Relaxed crystal structures

K5SiP3 (P21/c), relaxed in LAK:
{"group": "P2_1/n", "cell": {"a": 14.679, "b": 8.055, "c": 8.562, "beta": 88.52}, "sites": [["Si", "4e", 0.921, 0.1304, 0.0737], ["P", "4e", 0.0578, 0.1612, 0.9275], ["P", "4e", 0.9234, 0.2502, 0.3184], ["P", "4e", 0.7919, 0.2043, 0.9452], ["K", "4e", 0.2565, 0.1803, 0.087], ["K", "4e", 0.5827, 0.16, 0.0781], ["K", "4e", 0.9137, 1.0088, 0.6832], ["K", "4e", 0.2475, 0.0255, 0.7107], ["K", "4e", 0.574, 0.0095, 0.6396]]}

K2Na3SiP3 (P21/c), relaxed in LAK:
{"group": "P2_1/n", "cell": {"a": 13.537, "b": 7.733, "c": 7.954, "beta": 89.2}, "sites": [["Si", "4e", 0.9231, 0.1519, 0.0643], ["P", "4e", 0.0718, 0.1544, 0.9153], ["P", "4e", 0.9326, 0.2895, 0.3215], ["P", "4e", 0.7858, 0.2372, 0.9218], ["Na", "4e", 0.2664, 0.1254, 0.079], ["Na", "4e", 0.5746, 0.1573, 0.0865], ["K", "4e", 0.9041, 0.0057, 0.6592], ["K", "4e", 0.2534, -0.0248, 0.6941], ["Na", "4e", 0.5927, 0.0503, 0.6464]]}

K3Na2SiP3 (P21/c), relaxed in r2SCAN:
{"group": "P2_1/n", "cell": {"a": 13.668, "b": 7.908, "c": 8.395, "beta": 88.17}, "sites": [["Si", "4e", 0.9227, 0.1505, 0.0577], ["P", "4e", 0.077, 0.1476, 0.9331], ["P", "4e", 0.928, 0.2782, 0.3027], ["P", "4e", 0.7937, 0.2461, 0.9142], ["Na", "4e", 0.269, 0.1218, 0.0784], ["K", "4e", 0.5687, 0.1723, 0.0929], ["K", "4e", 0.9036, -0.004, 0.6798], ["K", "4e", 0.2514, 0.9839, 0.6924], ["Na", "4e", 0.5897, 0.0568, 0.6343]]}

K3Na2SiP3 (Cmce), relaxed in LAK:
{"group": "Cmce", "cell": {"a": 19.398, "b": 6.555, "c": 14.352}, "sites": [["Si", "8d", 0.0848, 0, 0], ["Na", "8d", 0.2564, 0, 0], ["Na", "8d", 0.4219, 0, 0], ["P", "8f", 0, 0.1816, 0.0822], ["P", "16g", 0.1514, 0.7991, 0.0954], ["K", "8f", 0, 0.7412, 0.1826], ["K", "16g", 0.1643, 0.2729, 0.1739]]}

Rb3Na2SiP3 (Cmce), relaxed in LAK:
{"group": "Cmce", "cell": {"a": 19.63, "b": 6.651, "c": 15.031}, "sites": [["Si", "8d", 0.0845, 0, 0], ["Na", "8d", 0.2562, 0, 0], ["Na", "8d", 0.4223, 0, 0], ["P", "8f", 0, 0.1804, 0.0776], ["P", "16g", 0.1512, 0.7998, 0.0899], ["Rb", "8f", 0, 0.7345, 0.1843], ["Rb", "16g", 0.1652, 0.2774, 0.1729]]}

RbK3Si4 (P-43n), relaxed in LAK:
{"group": "P-43n", "cell": {"a": 12.684}, "sites": [["Rb", "8e", 0.3294, 0.3294, 0.3294], ["K", "24i", 0.3376, 0.1383, 0.065], ["Si", "8e", 0.0671, 0.0671, 0.0671], ["Si", "24i", 0.0587, 0.3163, 0.4248]]}

Cs3Na2SiP3 (Cmce), relaxed in LAK:
{"group": "Cmce", "cell": {"a": 19.801, "b": 6.734, "c": 16.113}, "sites": [["Si", "8d", 0.084, 0, 0], ["Na", "8d", 0.2558, 0, 0], ["Na", "8d", 0.4228, 0, 0], ["P", "8f", 0, 0.178, 0.0723], ["P", "16g", 0.1507, 0.7998, 0.082], ["Cs", "8f", 0, 0.7236, 0.185], ["Cs", "16g", 0.1665, 0.2812, 0.1717]]}

Rb2SiP2 (Ibam), relaxed in LAK:
{"group": "Ibam", "cell": {"a": 7.147, "b": 13.499, "c": 6.16}, "sites": [["Si", "4a", 0, 0, 0.25], ["P", "8j", 0.1584, 0.0913, 0], ["Rb", "8j", 0.1583, 0.3523, 0]]}

CsRb2Na2SiP3 (Cmce), relaxed in LAK:
{"group": "Cmce", "cell": {"a": 19.692, "b": 6.657, "c": 15.489}, "sites": [["Si", "8d", 0.0847, 0, 0], ["Na", "8d", 0.2567, 0, 0], ["Na", "8d", 0.4213, 0, 0], ["P", "8f", 0, 0.182, 0.073], ["P", "16g", 0.1525, 0.8017, 0.0876], ["Cs", "8f", 0, 0.7187, 0.1878], ["Rb", "16g", 0.1665, 0.2761, 0.1701]]}

Rb3Na2SiP3 (Ibam), relaxed in LAK:
{"group": "Ibam", "cell": {"a": 6.625, "b": 15.006, "c": 19.802}, "sites": [["Si", "8h", 0, 0, 0.0837], ["Na", "4a", 0, 0, 0.25], ["Na", "4b", 0.5, 0, 0.25], ["Na", "8i", 0, 0.5, 0.0766], ["P", "8j", 0.1775, 0.0789, 0], ["P", "16k", 0.7923, 0.0894, 0.1492], ["Rb", "8j", 0.7263, 0.1846, 0], ["Rb", "16k", 0.2666, 0.1725, 0.1646]]}

Rb3Na2SiP3 (Pnma), relaxed in LAK:
{"group": "Pnma", "cell": {"a": 15.438, "b": 4.963, "c": 13.959}, "sites": [["Rb", "4c", -0.0216, 0.25, 0.1584], ["Rb", "4c", 0.2987, 0.25, 0.5428], ["Na", "4c", 0.053, 0.25, 0.4262], ["Na", "4c", 0.088, 0.25, 0.6576], ["Rb", "4c", 0.2342, 0.25, 0.2355], ["Si", "4c", 0.317, 0.25, 0.9005], ["P", "4c", 0.1776, 0.25, 0.8728], ["P", "4c", 0.3681, 0.25, 0.0464], ["P", "4c", 0.4104, 0.25, 0.7829]]}

Rb3Na2SiP3 (P21/c), relaxed in LAK:
{"group": "P2_1/a", "cell": {"a": 9.389, "b": 13.989, "c": 8.815, "beta": 121.66}, "sites": [["Si", "4e", 0.1283, 0.0841, 0.0064], ["Na", "4e", 0.3737, 0.2556, 0.0096], ["Na", "4e", 0.3761, 0.9063, -0.0077], ["P", "4e", 0.1686, 0.9396, 0.1576], ["P", "4e", 0.2148, 0.216, 0.1884], ["P", "4e", 0.7554, 0.9163, 0.1682], ["Rb", "4e", 0.0377, 0.091, 0.3641], ["Rb", "4e", 0.5544, 0.0757, 0.3443], ["Rb", "4e", 0.0724, 0.7509, 0.3473]]}
